Relaxed surfaces of TaHf3C4 (Pm-3m)

Miller indices refer to the conventional cell with roughly a = 4.6 Å. A slab's termination, or an adsorbate's site, needn't be the most stable one. Unless it was free, the lattice is the bulk crystal's, which may come from another functional.

A (100) slab (12 C, 9 Hf and 3 Ta atoms), relaxed in r2SCAN with the first 8 atoms held:
24
Lattice="4.5891 0 0 0 4.5891 0 0 0 26.4728" pbc="T T F"
Ta 0 0 12.089
C 2.295 0 12.089
C 0 2.295 12.089
Hf 2.295 2.295 12.089
C 0 0 14.384
Hf 2.295 0 14.384
Hf 0 2.295 14.384
C 2.295 2.295 14.384
C 2.295 0 7.492
C 0 2.295 7.492
Hf 2.295 2.295 7.555
Ta 0 0 7.677
C 0 0 9.752
Hf 2.295 0 9.831
Hf 0 2.295 9.831
C 2.295 2.295 9.761
Ta 0 0 16.648
C 2.295 0 16.697
C 0 2.295 16.697
Hf 2.295 2.295 16.651
C 0 0 18.887
Hf 2.295 0 18.894
Hf 0 2.295 18.894
C 2.295 2.295 18.996

A (310) slab (32 C, 24 Hf and 8 Ta atoms), relaxed in r2SCAN with the first 20 atoms held:
64
Lattice="4.5891 0 0 0 14.5121 0 0 0 26.6097" pbc="T T F"
C 0 6.53 11.854
Hf 2.295 6.53 11.854
C 0 13.786 11.854
Hf 2.295 13.786 11.854
Hf 0 4.354 12.579
C 2.295 4.354 12.579
Ta 0 11.61 12.579
C 2.295 11.61 12.579
C 0 2.177 13.305
Hf 2.295 2.177 13.305
C 0 9.433 13.305
Hf 2.295 9.433 13.305
Hf 0 0 14.03
C 2.295 0 14.03
Ta 0 7.256 14.03
C 2.295 7.256 14.03
C 0 5.079 14.756
Hf 2.295 5.079 14.756
C 0 12.335 14.756
Hf 2.295 12.335 14.756
C 0 12.008 7.531
Hf 2.295 12.062 7.562
C 2.295 2.758 8.243
Hf 0 2.778 8.302
C 2.295 10.093 8.276
Ta 0 10.132 8.461
C 0 7.925 8.95
C 0 0.797 9.036
Hf 2.295 7.982 9.035
Hf 2.295 0.776 9.057
C 2.295 13.031 9.526
Hf 0 13.089 9.567
C 2.295 5.872 9.698
Ta 0 5.946 9.853
C 0 3.659 10.301
Hf 2.295 3.694 10.296
C 0 10.868 10.412
Hf 2.295 10.883 10.471
C 2.295 1.446 11.127
C 2.295 8.701 11.121
Ta 0 1.436 11.183
Hf 0 8.72 11.206
Ta 0 2.881 15.422
Hf 0 10.169 15.408
C 2.295 2.9 15.487
C 2.295 10.18 15.488
Hf 2.295 0.719 16.155
C 0 0.762 16.21
Hf 2.295 7.914 16.289
C 0 7.992 16.31
Hf 0 5.705 16.857
C 2.295 5.726 16.923
C 2.295 13.08 17.034
Ta 0 13.067 17.059
Hf 2.295 10.866 17.546
C 0 3.614 17.609
Hf 2.295 3.605 17.559
C 0 10.859 17.64
Ta 0 8.926 18.163
Hf 0 1.491 18.282
C 2.295 1.454 18.41
C 2.295 8.85 18.39
C 0 13.878 18.99
Hf 2.295 13.96 19.027

A (110) slab (16 C, 12 Hf and 4 Ta atoms), relaxed in r2SCAN:
32
Lattice="4.5891 0 0 0 6.49 0 0 0 27.98" pbc="T T F"
C 0 4.75 7.694
Hf 2.295 4.812 7.691
C 2.295 3.298 9.149
C 2.295 6.418 9.068
Hf 0 6.436 9.152
Ta 0 3.396 9.276
Hf 2.295 1.636 10.647
C 0 1.621 10.68
C 0 4.892 10.742
Hf 2.295 4.892 10.835
Ta 0 0.013 12.392
C 2.295 0.02 12.371
Hf 0 3.24 12.401
C 2.295 3.245 12.367
C 0 1.63 13.989
Hf 2.295 1.621 13.956
C 0 4.875 13.991
Hf 2.295 4.866 14.024
C 2.295 0 15.613
Ta 0 3.258 15.588
C 2.295 3.265 15.609
Hf 0 6.485 15.579
Hf 2.295 1.647 17.145
C 0 1.647 17.238
C 0 4.866 17.3
Hf 2.295 4.881 17.333
Ta 0 0.151 18.704
C 2.295 0.053 18.831
Hf 0 3.191 18.828
C 2.295 3.173 18.912
C 0 1.505 20.286
Hf 2.295 1.567 20.289
